Relaxed surfaces of BaCu2Sb2 (I4/mmm)

Miller indices refer to the conventional cell with roughly a = 4.6 Å, c = 32.2 Å. A slab's termination, or an adsorbate's site, needn't be the most stable one. Unless it was free, the lattice is the bulk crystal's, which may come from another functional.

A (118) slab with CO added as an adsorbate (24 Ba, 1 C, 48 Cu, 1 O and 48 Sb atoms), relaxed in r2SCAN with the first 63 atoms held:
122
Lattice="13.2086 0 0 3.3022 21.0056 0 0 0 26.0704" pbc="T T F"
Sb 3.3 5.092 6.656
Sb 9.909 5.094 6.657
Ba 13.209 0.184 6.816
Ba 6.602 6.111 7.269
Ba 13.211 6.111 7.282
Sb 3.337 0.77 7.4
Sb 9.872 0.769 7.397
Cu 2.031 2.998 7.573
Cu 4.599 3.017 7.585
Cu 8.611 3.017 7.584
Cu 11.177 2.997 7.571
Sb 1.618 9.325 7.836
Sb 4.987 9.323 7.834
Sb 8.213 9.313 7.832
Sb 11.6 9.316 7.831
Cu 9.906 11.237 7.972
Cu 3.303 11.26 7.975
Sb 3.303 17.769 8.208
Cu 3.301 7.237 8.304
Cu 9.908 7.235 8.306
Sb 9.907 17.724 8.259
Ba 6.604 12.55 8.383
Ba 13.209 12.55 8.384
Sb 3.302 13.539 9.121
Sb 9.905 13.509 9.127
Sb 13.208 3.13 9.212
Sb 6.605 3.154 9.24
Cu 8.601 15.723 9.235
Cu 11.212 15.721 9.236
Cu 4.618 15.758 9.193
Cu 15.195 15.758 9.193
Ba 6.65 18.87 9.203
Ba 13.164 18.869 9.202
Cu 1.817 1.094 9.542
Cu 4.888 1.102 9.48
Cu 8.325 1.102 9.482
Cu 11.389 1.092 9.541
Ba 3.302 4.192 10.04
Ba 9.906 4.192 10.04
Cu 6.604 9.508 10.093
Cu 13.209 9.508 10.093
Sb 3.302 20.076 10.145
Sb 9.906 20.076 10.145
Sb 1.651 7.388 10.501
Sb 4.953 7.388 10.501
Sb 8.255 7.388 10.501
Sb 11.558 7.388 10.501
Cu 6.604 5.268 10.91
Cu 13.209 5.268 10.91
Sb 6.604 15.706 10.858
Sb 13.209 15.706 10.858
Ba 3.302 10.584 10.962
Ba 9.906 10.584 10.962
Cu 4.953 13.674 11.338
Cu 8.255 13.674 11.338
Cu 11.558 13.674 11.338
Cu 14.86 13.674 11.338
Sb 3.302 1.12 11.803
Sb 9.906 1.12 11.803
Sb 6.604 11.579 11.767
Sb 13.209 11.579 11.767
Ba 3.302 16.853 11.785
Ba 9.906 16.853 11.785
Cu 8.325 20.129 12.234
Cu 11.479 20.102 12.243
Cu 14.924 20.058 12.342
Cu 4.899 20.047 12.354
Ba 6.602 2.175 12.516
Ba 13.212 2.169 12.518
Cu 3.301 7.429 12.737
Cu 9.909 7.417 12.74
Sb 6.715 18.104 12.731
Sb 13.131 18.11 12.77
Sb 1.678 5.292 13.128
Sb 4.928 5.298 13.133
Sb 8.279 5.296 13.135
Sb 11.533 5.29 13.129
Ba 6.594 8.442 13.388
Ba 13.222 8.446 13.389
Sb 9.921 13.583 13.434
Sb 3.307 13.621 13.488
Cu 3.308 3.208 13.573
Cu 9.901 3.204 13.572
Cu 8.058 11.586 14.03
Cu 11.768 11.587 14.034
Cu 5.064 11.598 14.065
Cu 14.75 11.6 14.062
Sb 3.303 9.571 14.307
Sb 9.911 9.57 14.328
Cu 4.642 18.069 14.253
Cu 15.192 18.059 14.3
Ba 6.563 14.85 14.356
Ba 13.282 14.863 14.361
Cu 11.118 17.922 14.443
Sb 9.913 20.2 14.405
Sb 3.306 20.254 14.516
Cu 8.468 17.944 14.796
Ba 3.305 0.198 15.227
Ba 9.906 0.179 15.2
Cu 6.607 5.473 15.304
Cu 13.205 5.485 15.29
Sb 3.331 16.082 15.287
Sb 9.965 15.827 15.397
Cu 6.602 1.459 15.556
Cu 13.211 1.538 15.579
Sb 1.701 3.426 15.787
Sb 4.926 3.392 15.778
Sb 8.284 3.383 15.778
Sb 11.503 3.414 15.788
Cu 5.322 9.691 15.915
Cu 7.863 9.706 15.913
Cu 11.957 9.711 15.916
Cu 14.496 9.69 15.917
Sb 6.564 11.936 16.177
Sb 13.26 11.938 16.181
Ba 3.306 6.642 16.337
Ba 9.905 6.631 16.321
C 7.617 18.317 16.363
Ba 9.91 12.465 16.755
Sb 6.61 7.646 16.876
Sb 13.206 7.644 16.875
O 7.178 18.658 17.37

A (118) slab with CO added as an adsorbate (24 Ba, 1 C, 48 Cu, 1 O and 48 Sb atoms), relaxed in r2SCAN with the first 63 atoms held:
122
Lattice="13.2086 0 0 3.3022 21.0056 0 0 0 26.0704" pbc="T T F"
Sb 3.3 5.092 6.656
Sb 9.909 5.094 6.657
Ba 13.209 0.184 6.816
Ba 6.602 6.111 7.269
Ba 13.211 6.111 7.282
Sb 3.337 0.77 7.4
Sb 9.872 0.769 7.397
Cu 2.031 2.998 7.573
Cu 4.599 3.017 7.585
Cu 8.611 3.017 7.584
Cu 11.177 2.997 7.571
Sb 1.618 9.325 7.836
Sb 4.987 9.323 7.834
Sb 8.213 9.313 7.832
Sb 11.6 9.316 7.831
Cu 9.906 11.237 7.972
Cu 3.303 11.26 7.975
Sb 3.303 17.769 8.208
Cu 3.301 7.237 8.304
Cu 9.908 7.235 8.306
Sb 9.907 17.724 8.259
Ba 6.604 12.55 8.383
Ba 13.209 12.55 8.384
Sb 3.302 13.539 9.121
Sb 9.905 13.509 9.127
Sb 13.208 3.13 9.212
Sb 6.605 3.154 9.24
Cu 8.601 15.723 9.235
Cu 11.212 15.721 9.236
Cu 4.618 15.758 9.193
Cu 15.195 15.758 9.193
Ba 6.65 18.87 9.203
Ba 13.164 18.869 9.202
Cu 1.817 1.094 9.542
Cu 4.888 1.102 9.48
Cu 8.325 1.102 9.482
Cu 11.389 1.092 9.541
Ba 3.302 4.192 10.04
Ba 9.906 4.192 10.04
Cu 6.604 9.508 10.093
Cu 13.209 9.508 10.093
Sb 3.302 20.076 10.145
Sb 9.906 20.076 10.145
Sb 1.651 7.388 10.501
Sb 4.953 7.388 10.501
Sb 8.255 7.388 10.501
Sb 11.558 7.388 10.501
Cu 6.604 5.268 10.91
Cu 13.209 5.268 10.91
Sb 6.604 15.706 10.858
Sb 13.209 15.706 10.858
Ba 3.302 10.584 10.962
Ba 9.906 10.584 10.962
Cu 4.953 13.674 11.338
Cu 8.255 13.674 11.338
Cu 11.558 13.674 11.338
Cu 14.86 13.674 11.338
Sb 3.302 1.12 11.803
Sb 9.906 1.12 11.803
Sb 6.604 11.579 11.767
Sb 13.209 11.579 11.767
Ba 3.302 16.853 11.785
Ba 9.906 16.853 11.785
Cu 4.842 20.083 12.338
Cu 8.43 20.072 12.338
Cu 11.384 20.073 12.338
Cu 14.974 20.083 12.339
Ba 6.607 2.179 12.526
Ba 13.211 2.184 12.521
Cu 9.926 7.44 12.746
Cu 3.296 7.45 12.742
Sb 6.635 18.154 12.727
Sb 13.18 18.159 12.729
Sb 1.683 5.311 13.125
Sb 4.93 5.31 13.136
Sb 8.294 5.314 13.134
Sb 11.537 5.302 13.128
Ba 6.602 8.459 13.384
Ba 13.19 8.475 13.449
Sb 9.907 13.636 13.447
Sb 3.298 13.64 13.493
Cu 3.304 3.216 13.56
Cu 9.909 3.214 13.562
Cu 8.099 11.613 14.027
Cu 14.761 11.625 14.017
Cu 5.043 11.625 14.065
Cu 11.78 11.585 14.054
Sb 3.278 9.59 14.322
Sb 9.949 9.601 14.312
Cu 4.622 18.063 14.314
Cu 15.195 18.065 14.314
Ba 6.564 14.902 14.362
Ba 13.245 14.912 14.357
Cu 8.596 18.03 14.387
Cu 11.217 18.028 14.387
Sb 3.305 20.264 14.54
Sb 9.908 20.244 14.582
Ba 3.3 0.205 15.211
Ba 9.915 0.204 15.211
Cu 6.631 5.516 15.302
Cu 13.223 5.506 15.282
Sb 9.905 15.999 15.348
Sb 3.304 16.072 15.307
Cu 6.616 1.553 15.592
Cu 13.215 1.558 15.581
Sb 1.721 3.436 15.785
Sb 4.907 3.438 15.774
Sb 8.329 3.436 15.789
Sb 11.506 3.439 15.784
Cu 5.33 9.727 15.899
Cu 14.439 9.742 15.932
Cu 7.878 9.753 15.883
Sb 13.302 12.018 16.142
Sb 6.573 11.974 16.153
Ba 3.359 6.655 16.335
Ba 9.932 6.673 16.333
Cu 11.842 9.766 16.281
Ba 9.917 12.598 16.754
Sb 13.301 7.61 16.873
Sb 6.643 7.692 16.863
C 11.089 9.914 17.934
O 10.773 9.912 19.042

A (116) slab with CO added as an adsorbate (12 Ba, 1 C, 24 Cu, 1 O and 24 Sb atoms), relaxed in r2SCAN with the first 30 atoms held:
62
Lattice="6.6043 0 0 0 19.1025 0 0 0 25.7999" pbc="T T F"
Sb 0 12.553 6.546
Sb 0 19.076 6.695
Ba 3.302 1.069 7.215
Cu 0 6.197 7.214
Sb 1.699 4.286 7.33
Sb 4.906 4.286 7.33
Ba 3.302 7.547 7.446
Ba 3.302 13.926 7.419
Cu 1.329 10.775 7.849
Cu 5.275 10.775 7.849
Cu 1.358 17.194 7.827
Cu 5.246 17.194 7.827
Cu 0 2.281 8.074
Sb 0 8.593 8.057
Sb 0 15.01 8.156
Cu 3.302 4.747 9.548
Sb 3.302 10.992 9.473
Sb 3.302 17.481 9.547
Sb 1.651 2.701 10.238
Sb 4.953 2.701 10.238
Cu 1.651 9.043 10.222
Cu 4.953 9.043 10.222
Ba 0 12.253 10.238
Ba 0 18.575 10.211
Ba 0 5.93 10.266
Cu 1.651 15.463 10.254
Cu 4.953 15.463 10.254
Cu 3.302 0.655 10.928
Sb 3.302 7.025 10.929
Sb 3.302 13.514 11.003
Cu 0 3.033 12.43
Sb 0 9.161 12.357
Sb 0 15.747 12.402
Ba 3.302 10.375 12.893
Ba 3.302 4.106 12.974
Ba 3.302 16.946 13.04
Sb 1.618 0.973 13.121
Sb 4.986 0.972 13.121
Cu 1.737 13.774 13.147
Cu 4.866 13.773 13.148
Cu 1.829 7.277 13.214
Cu 4.775 7.276 13.214
Sb 0 5.363 13.745
Sb -0.001 11.839 13.768
Cu 0.001 18.051 13.839
Cu 3.301 1.418 15.249
Sb 3.301 14.295 15.245
Cu 1.994 12.094 15.306
Cu 4.609 12.094 15.305
Cu 1.954 5.61 15.409
Cu 4.65 5.61 15.409
Sb 3.302 7.812 15.366
Ba 0 8.958 15.904
Ba 6.603 15.233 15.87
Sb 1.593 18.524 15.988
Sb 5.011 18.526 15.986
Ba 0 2.663 16.109
Cu 3.303 16.594 16.508
Sb 3.302 3.746 16.561
Sb 3.301 10.406 16.71
C 3.325 16.253 18.301
O 3.34 16.072 19.43

A (116) slab with CO added as an adsorbate (12 Ba, 1 C, 24 Cu, 1 O and 24 Sb atoms), relaxed in r2SCAN with the first 30 atoms held:
62
Lattice="6.6043 0 0 0 19.1025 0 0 0 25.7999" pbc="T T F"
Sb 0 12.553 6.546
Sb 0 19.076 6.695
Ba 3.302 1.069 7.215
Cu 0 6.197 7.214
Sb 1.699 4.286 7.33
Sb 4.906 4.286 7.33
Ba 3.302 7.547 7.446
Ba 3.302 13.926 7.419
Cu 1.329 10.775 7.849
Cu 5.275 10.775 7.849
Cu 1.358 17.194 7.827
Cu 5.246 17.194 7.827
Cu 0 2.281 8.074
Sb 0 8.593 8.057
Sb 0 15.01 8.156
Cu 3.302 4.747 9.548
Sb 3.302 10.992 9.473
Sb 3.302 17.481 9.547
Sb 1.651 2.701 10.238
Sb 4.953 2.701 10.238
Cu 1.651 9.043 10.222
Cu 4.953 9.043 10.222
Ba 0 12.253 10.238
Ba 0 18.575 10.211
Ba 0 5.93 10.266
Cu 1.651 15.463 10.254
Cu 4.953 15.463 10.254
Cu 3.302 0.655 10.928
Sb 3.302 7.025 10.929
Sb 3.302 13.514 11.003
Cu 0.004 3.036 12.424
Sb 0 9.155 12.357
Sb 6.601 15.77 12.4
Ba 3.301 10.374 12.89
Ba 3.305 4.104 12.974
Ba 3.302 16.951 13.024
Sb 1.623 0.98 13.104
Sb 4.995 0.965 13.137
Cu 1.675 13.778 13.108
Cu 4.919 13.778 13.126
Cu 1.832 7.274 13.214
Cu 4.774 7.275 13.213
Sb 0.001 5.362 13.743
Sb 6.603 11.819 13.78
Cu 0.047 18.057 13.859
Cu 3.247 1.422 15.247
Sb 3.28 14.283 15.168
Cu 1.996 12.072 15.31
Cu 4.595 12.088 15.298
Cu 1.951 5.611 15.409
Cu 4.652 5.606 15.407
Sb 3.304 7.807 15.368
Ba 0.001 8.948 15.908
Ba 6.596 15.223 15.92
Sb 1.615 18.494 16.035
Sb 4.991 18.556 15.952
Ba 0 2.659 16.109
Cu 3.342 16.573 16.448
Sb 3.297 3.748 16.561
Sb 3.307 10.396 16.717
C 4.063 15.965 18.017
O 4.846 15.495 18.724

A (109) slab with CO added as an adsorbate (18 Ba, 1 C, 36 Cu, 1 O and 36 Sb atoms), relaxed in r2SCAN with the first 48 atoms held:
92
Lattice="9.3399 0 0 -2.335 26.6156 0 0 0 23.0129" pbc="T T F"
Sb 2.335 11.648 6.613
Sb 7.005 11.648 6.613
Sb 0 17.543 7.106
Sb 4.67 17.543 7.106
Cu 0 2.412 7.192
Cu 4.67 2.412 7.192
Cu 0 20.094 7.205
Cu 4.67 20.094 7.205
Sb 2.335 26.47 7.156
Sb 7.005 26.47 7.156
Cu 2.335 9.179 7.316
Cu 7.005 9.179 7.316
Cu 2.335 1.071 7.416
Cu 7.005 1.071 7.416
Ba 0 6.101 7.385
Ba 4.67 6.101 7.385
Ba 2.335 15.028 7.379
Ba 7.005 15.028 7.379
Sb 2.335 21.323 7.362
Sb 7.005 21.323 7.362
Cu 2.335 18.745 7.496
Cu 7.005 18.745 7.496
Ba 0 23.989 7.459
Ba 4.67 23.989 7.459
Sb 2.335 3.636 7.585
Sb 7.005 3.636 7.585
Cu 0 12.248 7.817
Cu 4.67 12.248 7.817
Sb 0 9.63 8.09
Sb 4.67 9.63 8.09
Sb 2.335 7.66 9.54
Sb 7.005 7.66 9.54
Cu 0 16.513 9.516
Cu 4.67 16.513 9.516
Cu 2.335 25.423 9.564
Cu 7.005 25.423 9.564
Cu 2.335 4.962 9.874
Cu 7.005 4.962 9.874
Sb 0 13.836 9.876
Sb 4.67 13.836 9.876
Sb 2.335 22.795 9.988
Sb 7.005 22.795 9.988
Ba 0 2.27 10.215
Ba 4.67 2.27 10.215
Ba 2.335 11.206 10.298
Ba 7.005 11.206 10.298
Ba 0 20.046 10.256
Ba 4.67 20.046 10.256
Sb 2.336 17.417 10.516
Sb 7.007 17.416 10.517
Cu 0 8.488 10.636
Cu 4.67 8.495 10.621
Sb 0.001 26.169 10.7
Sb 4.671 26.169 10.7
Cu 2.335 14.742 10.835
Cu 7.005 14.741 10.835
Sb 0 5.725 11.036
Sb 4.67 5.724 11.042
Cu 0.002 23.561 10.976
Cu 4.667 23.561 10.976
Sb 2.404 3.801 12.46
Sb 6.949 3.801 12.456
Cu 2.332 1.203 12.696
Cu 7.006 1.204 12.694
Sb -0.001 9.843 12.92
Sb 4.669 9.85 12.901
Cu 0.001 12.42 13.027
Cu 4.671 12.425 13.014
Ba 0 16.106 13.02
Ba 4.671 16.106 13.021
Ba 2.345 7.369 13.145
Ba 6.994 7.369 13.144
Cu 2.335 21.333 13.071
Cu 7.005 21.336 13.063
Cu 0.006 4.217 13.197
Sb 2.336 18.762 13.198
Sb 7.006 18.766 13.198
Ba 7.004 25.039 13.172
Ba 2.334 25.054 13.18
Cu 2.333 11.069 13.299
Cu 7.004 11.069 13.299
Sb 2.336 13.633 13.26
Sb 7.006 13.632 13.26
Cu 0.001 19.982 13.337
Cu 4.668 19.983 13.337
Sb 0.003 22.539 13.402
Sb 4.666 22.54 13.402
Cu 4.681 4.489 13.592
Sb -0.001 1.783 13.93
Sb 4.67 1.85 13.888
C 4.625 5.478 15.104
O 4.55 5.985 16.134

A (116) slab (9 Ba, 18 Cu and 18 Sb atoms), relaxed in RPBE with the first 15 atoms held:
45
Lattice="6.7174 0 0 0 19.493 0 0 0 23.0997" pbc="T T F"
Sb 3.359 11.266 10.775
Sb 3.359 17.879 10.845
Cu 3.359 4.901 10.856
Sb 1.679 2.802 11.55
Sb 5.038 2.802 11.55
Cu 1.679 9.269 11.532
Cu 5.038 9.269 11.532
Ba 0 12.548 11.55
Ba 0 19.003 11.524
Ba 0 6.094 11.576
Cu 1.679 15.827 11.568
Cu 5.038 15.827 11.568
Cu 3.359 0.703 12.244
Sb 3.359 7.218 12.254
Sb 3.359 13.831 12.324
Sb 0 12.876 7.764
Sb 0 0.002 7.904
Cu 0 6.377 8.449
Ba 3.359 1.114 8.508
Sb 1.739 4.41 8.631
Sb 4.978 4.41 8.631
Ba 3.359 14.257 8.703
Ba 3.359 7.757 8.754
Cu 1.366 11.067 9.079
Cu 5.351 11.067 9.079
Cu 1.401 17.598 9.058
Cu 5.316 17.598 9.058
Cu 0 2.327 9.257
Sb 0 8.832 9.321
Sb 0 15.367 9.411
Sb 0 9.73 13.689
Cu 0 3.277 13.842
Sb 0 16.265 13.779
Cu 1.401 7.498 14.042
Cu 5.316 7.498 14.042
Cu 1.366 14.03 14.02
Cu 5.351 14.03 14.02
Ba 3.359 17.34 14.345
Ba 3.359 10.839 14.397
Sb 1.739 1.194 14.469
Sb 4.978 1.194 14.469
Ba 3.359 4.49 14.592
Cu 0 18.72 14.65
Sb 0 5.602 15.195
Sb 0 12.221 15.336

A (116) slab with H added as an adsorbate (9 Ba, 18 Cu, 1 H and 18 Sb atoms), relaxed in RPBE with the first 27 atoms held:
46
Lattice="6.7174 0 0 0 19.493 0 0 0 23.0997" pbc="T T F"
Sb 0 12.876 6.514
Sb 0 0.002 6.654
Cu 0 6.377 7.199
Ba 3.359 1.114 7.258
Sb 1.739 4.41 7.381
Sb 4.978 4.41 7.381
Ba 3.359 7.757 7.504
Ba 3.359 14.257 7.453
Cu 1.366 11.067 7.829
Cu 5.351 11.067 7.829
Cu 1.401 17.598 7.808
Cu 5.316 17.598 7.808
Cu 0 2.327 8.007
Sb 0 8.832 8.071
Sb 0 15.367 8.161
Sb 3.359 11.266 9.525
Cu 3.359 4.901 9.606
Sb 3.359 17.879 9.595
Sb 1.679 2.802 10.3
Sb 5.038 2.802 10.3
Ba 0 6.094 10.326
Cu 1.679 9.269 10.282
Cu 5.038 9.269 10.282
Ba 0 12.548 10.3
Cu 1.679 15.827 10.318
Cu 5.038 15.827 10.318
Ba 0 19.003 10.274
Sb 3.359 7.223 10.83
Cu 3.359 0.749 11
Sb 3.359 13.915 11.153
Sb 0 9.496 12.523
Sb 0 16.308 12.543
Cu 0 3.422 12.64
Cu 1.333 14.042 12.808
Cu 5.385 14.042 12.808
Cu 1.963 7.645 13.092
Cu 4.755 7.645 13.092
Ba 3.359 17.384 13.108
Sb 1.733 1.266 13.227
Sb 4.984 1.266 13.227
Ba 3.359 4.558 13.34
Ba 3.359 10.883 13.26
Cu 0 18.78 13.401
Sb 0 5.91 13.799
H 3.359 8.217 13.917
Sb 0 12.136 14.033

A (116) slab with H added as an adsorbate (9 Ba, 18 Cu, 1 H and 18 Sb atoms), relaxed in RPBE with the first 27 atoms held:
46
Lattice="6.7174 0 0 0 19.493 0 0 0 23.0997" pbc="T T F"
Sb 0 12.876 6.514
Sb 0 0.002 6.654
Cu 0 6.377 7.199
Ba 3.359 1.114 7.258
Sb 1.739 4.41 7.381
Sb 4.978 4.41 7.381
Ba 3.359 7.757 7.504
Ba 3.359 14.257 7.453
Cu 1.366 11.067 7.829
Cu 5.351 11.067 7.829
Cu 1.401 17.598 7.808
Cu 5.316 17.598 7.808
Cu 0 2.327 8.007
Sb 0 8.832 8.071
Sb 0 15.367 8.161
Sb 3.359 11.266 9.525
Cu 3.359 4.901 9.606
Sb 3.359 17.879 9.595
Sb 1.679 2.802 10.3
Sb 5.038 2.802 10.3
Ba 0 6.094 10.326
Cu 1.679 9.269 10.282
Cu 5.038 9.269 10.282
Ba 0 12.548 10.3
Cu 1.679 15.827 10.318
Cu 5.038 15.827 10.318
Ba 0 19.003 10.274
Cu 3.35 0.738 11.003
Sb 3.355 7.261 11.042
Sb 3.321 13.866 11.104
Sb 6.701 9.746 12.41
Sb 6.683 16.272 12.427
Cu 0.001 3.276 12.609
Cu 5.41 14.04 12.729
Cu 1.374 7.508 12.809
Cu 5.332 7.504 12.814
Sb 1.716 1.184 13.214
Sb 4.968 1.204 13.21
Ba 3.336 10.896 13.181
Cu 1.487 14.173 13.194
Ba 3.301 17.236 13.204
Ba 3.354 4.502 13.348
Cu 6.675 18.703 13.369
Sb 6.714 5.597 13.961
Sb 6.658 12.181 14.059
H 2.512 14.896 14.174

A (116) slab with H added as an adsorbate (9 Ba, 18 Cu, 1 H and 18 Sb atoms), relaxed in RPBE with the first 27 atoms held:
46
Lattice="6.7174 0 0 0 19.493 0 0 0 23.0997" pbc="T T F"
Sb 0 12.876 6.514
Sb 0 0.002 6.654
Cu 0 6.377 7.199
Ba 3.359 1.114 7.258
Sb 1.739 4.41 7.381
Sb 4.978 4.41 7.381
Ba 3.359 7.757 7.504
Ba 3.359 14.257 7.453
Cu 1.366 11.067 7.829
Cu 5.351 11.067 7.829
Cu 1.401 17.598 7.808
Cu 5.316 17.598 7.808
Cu 0 2.327 8.007
Sb 0 8.832 8.071
Sb 0 15.367 8.161
Sb 3.359 11.266 9.525
Cu 3.359 4.901 9.606
Sb 3.359 17.879 9.595
Sb 1.679 2.802 10.3
Sb 5.038 2.802 10.3
Ba 0 6.094 10.326
Cu 1.679 9.269 10.282
Cu 5.038 9.269 10.282
Ba 0 12.548 10.3
Cu 1.679 15.827 10.318
Cu 5.038 15.827 10.318
Ba 0 19.003 10.274
Cu 3.423 0.717 10.987
Sb 3.359 7.264 11.043
Sb 3.355 13.913 11.18
Sb 6.714 9.737 12.435
Sb 6.651 16.293 12.444
Cu 6.692 3.298 12.569
Cu 1.389 7.504 12.812
Cu 5.329 7.501 12.817
Cu 5.383 14.021 12.829
Cu 1.299 14.056 12.798
Sb 1.743 1.25 13.099
Ba 3.355 10.859 13.148
Sb 5.101 1.142 13.217
Ba 3.254 17.418 13.258
Ba 3.367 4.494 13.357
Cu 0.167 18.689 13.723
Sb 0.001 5.597 13.957
Sb 0.001 12.185 14.119
H 1.129 18.156 14.853

A (116) slab with OH added as an adsorbate (9 Ba, 18 Cu, 1 H, 1 O and 18 Sb atoms), relaxed in RPBE with the first 27 atoms held:
47
Lattice="6.7174 0 0 0 19.493 0 0 0 23.0997" pbc="T T F"
Sb 0 12.876 6.514
Sb 0 0.002 6.654
Cu 0 6.377 7.199
Ba 3.359 1.114 7.258
Sb 1.739 4.41 7.381
Sb 4.978 4.41 7.381
Ba 3.359 7.757 7.504
Ba 3.359 14.257 7.453
Cu 1.366 11.067 7.829
Cu 5.351 11.067 7.829
Cu 1.401 17.598 7.808
Cu 5.316 17.598 7.808
Cu 0 2.327 8.007
Sb 0 8.832 8.071
Sb 0 15.367 8.161
Sb 3.359 11.266 9.525
Cu 3.359 4.901 9.606
Sb 3.359 17.879 9.595
Sb 1.679 2.802 10.3
Sb 5.038 2.802 10.3
Ba 0 6.094 10.326
Cu 1.679 9.269 10.282
Cu 5.038 9.269 10.282
Ba 0 12.548 10.3
Cu 1.679 15.827 10.318
Cu 5.038 15.827 10.318
Ba 0 19.003 10.274
Cu 3.366 0.74 10.995
Sb 3.362 7.259 11.042
Sb 3.385 13.869 11.111
Sb 0.009 9.727 12.404
Sb 0.046 16.269 12.385
Cu 0.003 3.27 12.614
Cu 1.389 7.49 12.815
Cu 5.337 7.491 12.814
Cu 1.295 14.006 12.78
Ba 3.368 10.842 13.148
Cu 5.297 14.129 13.15
Sb 1.755 1.199 13.206
Sb 4.997 1.185 13.205
Ba 3.418 17.171 13.328
Ba 3.364 4.493 13.351
Cu 0.038 18.695 13.36
Sb 0.005 5.59 13.967
Sb 0.047 12.126 14.098
O 3.984 15.047 14.47
H 4.033 14.59 15.322

A (116) slab with OH added as an adsorbate (9 Ba, 18 Cu, 1 H, 1 O and 18 Sb atoms), relaxed in RPBE with the first 27 atoms held:
47
Lattice="6.7174 0 0 0 19.493 0 0 0 23.0997" pbc="T T F"
Sb 0 12.876 6.514
Sb 0 0.002 6.654
Cu 0 6.377 7.199
Ba 3.359 1.114 7.258
Sb 1.739 4.41 7.381
Sb 4.978 4.41 7.381
Ba 3.359 7.757 7.504
Ba 3.359 14.257 7.453
Cu 1.366 11.067 7.829
Cu 5.351 11.067 7.829
Cu 1.401 17.598 7.808
Cu 5.316 17.598 7.808
Cu 0 2.327 8.007
Sb 0 8.832 8.071
Sb 0 15.367 8.161
Sb 3.359 11.266 9.525
Cu 3.359 4.901 9.606
Sb 3.359 17.879 9.595
Sb 1.679 2.802 10.3
Sb 5.038 2.802 10.3
Ba 0 6.094 10.326
Cu 1.679 9.269 10.282
Cu 5.038 9.269 10.282
Ba 0 12.548 10.3
Cu 1.679 15.827 10.318
Cu 5.038 15.827 10.318
Ba 0 19.003 10.274
Sb 3.359 7.229 10.907
Cu 3.36 0.747 11.005
Sb 3.359 13.907 11.162
Sb 6.716 9.616 12.386
Sb 0.006 16.297 12.528
Cu 0.001 3.314 12.602
Cu 1.326 14.029 12.813
Cu 5.389 14.039 12.813
Cu 1.669 7.561 13.033
Cu 5.047 7.561 13.034
Ba 3.365 17.377 13.104
Sb 1.738 1.217 13.229
Sb 4.982 1.218 13.229
Ba 3.358 4.499 13.313
Ba 3.354 10.741 13.266
Cu 0.002 18.745 13.408
Sb 0 5.682 13.847
Sb 6.708 12.125 14.038
O 3.358 8.349 14.197
H 3.357 8.032 15.114

A (116) slab with OH added as an adsorbate (9 Ba, 18 Cu, 1 H, 1 O and 18 Sb atoms), relaxed in RPBE with the first 27 atoms held:
47
Lattice="6.7174 0 0 0 19.493 0 0 0 23.0997" pbc="T T F"
Sb 0 12.876 6.514
Sb 0 0.002 6.654
Cu 0 6.377 7.199
Ba 3.359 1.114 7.258
Sb 1.739 4.41 7.381
Sb 4.978 4.41 7.381
Ba 3.359 7.757 7.504
Ba 3.359 14.257 7.453
Cu 1.366 11.067 7.829
Cu 5.351 11.067 7.829
Cu 1.401 17.598 7.808
Cu 5.316 17.598 7.808
Cu 0 2.327 8.007
Sb 0 8.832 8.071
Sb 0 15.367 8.161
Sb 3.359 11.266 9.525
Cu 3.359 4.901 9.606
Sb 3.359 17.879 9.595
Sb 1.679 2.802 10.3
Sb 5.038 2.802 10.3
Ba 0 6.094 10.326
Cu 1.679 9.269 10.282
Cu 5.038 9.269 10.282
Ba 0 12.548 10.3
Cu 1.679 15.827 10.318
Cu 5.038 15.827 10.318
Ba 0 19.003 10.274
Cu 3.359 0.734 10.979
Sb 3.359 7.264 11.037
Sb 3.359 13.915 11.16
Sb 0 9.741 12.418
Sb 0 16.298 12.43
Cu 0 3.309 12.604
Cu 1.391 7.514 12.805
Cu 5.327 7.514 12.805
Cu 1.311 14.037 12.798
Cu 5.406 14.037 12.798
Sb 1.741 1.241 13.176
Sb 4.976 1.241 13.176
Ba 3.359 10.853 13.166
Ba 3.359 4.526 13.386
Cu 0 18.748 13.36
Ba 3.359 17.234 13.811
Sb 0 5.622 13.963
Sb 0 12.175 14.101
O 3.359 16.607 15.96
H 3.359 16.365 16.895

A (116) slab (9 Ba, 18 Cu and 18 Sb atoms), relaxed in RPBE with the first 27 atoms held:
45
Lattice="6.7174 0 0 0 19.493 0 0 0 23.0997" pbc="T T F"
Sb 0 12.876 6.514
Sb 0 0.002 6.654
Cu 0 6.377 7.199
Ba 3.359 1.114 7.258
Sb 1.739 4.41 7.381
Sb 4.978 4.41 7.381
Ba 3.359 7.757 7.504
Ba 3.359 14.257 7.453
Cu 1.366 11.067 7.829
Cu 5.351 11.067 7.829
Cu 1.401 17.598 7.808
Cu 5.316 17.598 7.808
Cu 0 2.327 8.007
Sb 0 8.832 8.071
Sb 0 15.367 8.161
Sb 3.359 11.266 9.525
Cu 3.359 4.901 9.606
Sb 3.359 17.879 9.595
Sb 1.679 2.802 10.3
Sb 5.038 2.802 10.3
Ba 0 6.094 10.326
Cu 1.679 9.269 10.282
Cu 5.038 9.269 10.282
Ba 0 12.548 10.3
Cu 1.679 15.827 10.318
Cu 5.038 15.827 10.318
Ba 0 19.003 10.274
Cu 3.359 0.745 10.996
Sb 3.359 7.264 11.036
Sb 3.359 13.906 11.163
Sb 0 9.74 12.438
Sb 0.003 16.29 12.528
Cu 0 3.287 12.613
Cu 1.392 7.508 12.81
Cu 5.325 7.507 12.811
Cu 1.339 14.042 12.815
Cu 5.376 14.046 12.816
Ba 3.357 10.845 13.145
Ba 3.36 17.373 13.103
Sb 1.741 1.209 13.22
Sb 4.977 1.21 13.219
Ba 3.359 4.508 13.353
Cu 0 18.739 13.407
Sb 0 5.609 13.961
Sb 6.714 12.205 14.11
